Relaxed crystal structures

BaCu2SiS4 (I222), relaxed in HSE06:
{"group": "I222", "cell": {"a": 6.137, "b": 7.292, "c": 8.062}, "sites": [["Ba", "2a", 0, 0, 0], ["Cu", "4j", 0, 0.5, 0.1686], ["Si", "2c", 0, 0, 0.5], ["S", "8k", 0.2009, 0.1675, 0.6548]]}

RbAg2AsS4 (I222), relaxed in HSE06:
{"group": "I222", "cell": {"a": 6.569, "b": 7.428, "c": 8.623}, "sites": [["Rb", "2a", 0, 0, 0], ["Ag", "4j", 0, 0.5, 0.1813], ["As", "2c", 0, 0, 0.5], ["S", "8k", 0.187, 0.1728, 0.3537]]}

RbAg2AsS4 (I-42m), relaxed in HSE06:
{"group": "I-42m", "cell": {"a": 6.764, "c": 8.728}, "sites": [["Rb", "2a", 0, 0, 0], ["Ag", "4d", 0, 0.5, 0.25], ["As", "2b", 0, 0, 0.5], ["S", "8i", 0.1853, 0.1853, 0.3556]]}

BaAu2SiSe4 (I222), relaxed in HSE06:
{"group": "I222", "cell": {"a": 6.611, "b": 8.168, "c": 8.351}, "sites": [["Ba", "2a", 0, 0, 0], ["Au", "4j", 0, 0.5, 0.1764], ["Si", "2c", 0, 0, 0.5], ["Se", "8k", 0.1923, 0.1665, 0.661]]}

CsTlHg2Se4 (I222), relaxed in HSE06:
{"group": "I222", "cell": {"a": 6.962, "b": 8.694, "c": 9.666}, "sites": [["Cs", "2a", 0, 0, 0], ["Tl", "2c", 0, 0, 0.5], ["Hg", "4j", 0, 0.5, 0.1729], ["Se", "8k", 0.2201, 0.1729, 0.3349]]}

CsTlHg2Se4 (I-42m), no spin, relaxed in HSE06:
{"group": "I-42m", "cell": {"a": 7.185, "c": 10.343}, "sites": [["Cs", "2a", 0, 0, 0], ["Hg", "4d", 0, 0.5, 0.25], ["Tl", "2b", 0, 0, 0.5], ["Se", "8i", 0.2036, 0.2036, 0.3403]]}

CsTlHg2S4 (I222), relaxed in HSE06:
{"group": "I222", "cell": {"a": 6.723, "b": 8.305, "c": 9.395}, "sites": [["Cs", "2a", 0, 0, 0], ["Tl", "2c", 0, 0, 0.5], ["Hg", "4j", 0, 0.5, 0.1744], ["S", "8k", 0.2208, 0.1678, 0.3363]]}
